Relaxed surfaces of CsBaTa3Ru8In2Sn5 (Pmmm)

Miller indices refer to the conventional cell with roughly a = 4.4 Å, b = 4.4 Å, c = 45.4 Å. A slab's termination, or an adsorbate's site, needn't be the most stable one. Unless it was free, the lattice is the bulk crystal's, which may come from another functional.

A (001) slab (2 Ba, 2 Cs, 4 In, 16 Ru, 10 Sn and 6 Ta atoms, net moment 0.8 μB), relaxed in r2SCAN+rVV10 with the first 36 atoms held:
40
Lattice="4.4398 0 0 0 4.443 0 0 0 58.5539" pbc="T T F"
Ru 2.22 0 12.504
Ru 0 2.221 12.544
Ta 2.22 2.221 14.043
In 0 0 14.112
Ru 2.22 0 15.718
Ru 0 2.221 15.729
Ta 0 0 17.294
Sn 2.22 2.221 17.292
Ru 2.22 0 18.838
Ru 0 2.221 18.842
In 0 0 20.459
Ta 2.22 2.221 20.565
Ru 2.22 0 22.024
Ru 0 2.221 22.016
Sn 0 0 23.748
Sn 2.22 2.221 23.876
Cs 2.22 0 27.097
Sn 2.22 2.221 30.318
Sn 0 0 30.447
Ru 2.22 0 32.17
Ru 0 2.221 32.178
Ta 2.22 2.221 33.629
In 0 0 33.736
Ru 2.22 0 35.357
Ru 0 2.221 35.352
Ta 0 0 36.9
Sn 2.22 2.221 36.903
Ru 2.22 0 38.476
Ru 0 2.221 38.465
In 0 0 40.083
Ta 2.22 2.221 40.152
Ru 2.22 0 41.691
Ru 0 2.221 41.651
Sn 0 0 43.366
Sn 2.22 2.221 43.38
Ba 2.22 0 46.004
Ba 2.22 0 8.208
Sn 0 0 10.829
Sn 2.22 2.221 10.815
Cs 0 2.221 50.167

A (001) slab (4 Ba, 4 Cs, 8 In, 32 Ru, 20 Sn and 12 Ta atoms, net moment 0.1 μB), relaxed in r2SCAN+rVV10:
80
Lattice="6.2811 0 0 0.0045 6.281 0 0 0 62.9135" pbc="T T F"
Cs 1.571 1.57 8.394
Ba 4.712 1.57 12.57
Ba 1.574 4.711 12.57
Sn 3.145 3.143 15.192
Sn 6.281 3.143 15.178
Sn 3.148 6.278 15.178
Sn 6.283 6.279 15.192
Ru 1.571 1.57 16.898
Ru 4.712 1.57 16.86
Ru 1.574 4.711 16.86
Ru 4.714 4.711 16.906
Ta 3.14 0 18.406
Ta 0.002 3.14 18.406
In 0.001 0.001 18.471
In 3.142 3.14 18.471
Ru 1.571 1.57 20.086
Ru 4.712 1.57 20.075
Ru 1.574 4.711 20.075
Ru 4.714 4.711 20.088
Ta 0 0 21.656
Sn 3.141 0 21.651
Sn 0.002 3.141 21.651
Ta 3.143 3.141 21.656
Ru 1.571 1.57 23.2
Ru 4.712 1.57 23.195
Ru 1.574 4.711 23.195
Ru 4.714 4.711 23.2
In 0 0 24.819
In 3.143 3.14 24.819
Ta 3.141 0 24.927
Ta 0.002 3.141 24.927
Ru 1.571 1.57 26.376
Ru 4.712 1.57 26.385
Ru 1.574 4.711 26.385
Ru 4.714 4.711 26.376
Sn 0 0 28.113
Sn 3.143 3.14 28.113
Sn 3.141 0 28.236
Sn 0.002 3.141 28.236
Cs 4.712 1.57 31.457
Cs 1.574 4.711 31.457
Sn 3.141 0 34.678
Sn 0.002 3.141 34.678
Sn 0 0 34.801
Sn 3.143 3.141 34.801
Ru 1.571 1.57 36.537
Ru 4.712 1.57 36.528
Ru 1.574 4.711 36.528
Ru 4.714 4.711 36.537
Ta 3.141 0 37.986
Ta 0.002 3.141 37.986
In 0 0 38.094
In 3.143 3.141 38.094
Ru 1.571 1.57 39.713
Ru 4.712 1.57 39.718
Ru 1.574 4.711 39.718
Ru 4.714 4.711 39.714
Ta 0 0 41.257
Sn 3.141 0 41.262
Sn 0.002 3.141 41.262
Ta 3.143 3.14 41.257
Ru 1.571 1.57 42.826
Ru 4.712 1.57 42.838
Ru 1.574 4.711 42.838
Ru 4.714 4.711 42.827
In -0.001 -0.001 44.442
In 3.143 3.141 44.442
Ta 3.141 0 44.508
Ta 0.002 3.141 44.508
Ru 1.571 1.57 46.007
Ru 4.714 4.711 46.015
Ru 4.712 1.57 46.053
Ru 1.574 4.711 46.053
Sn 0.002 0.002 47.721
Sn 3.138 0.003 47.735
Sn 0.005 3.138 47.735
Sn 3.14 3.138 47.721
Ba 4.712 1.57 50.344
Ba 1.574 4.711 50.344
Cs 4.714 4.711 54.519
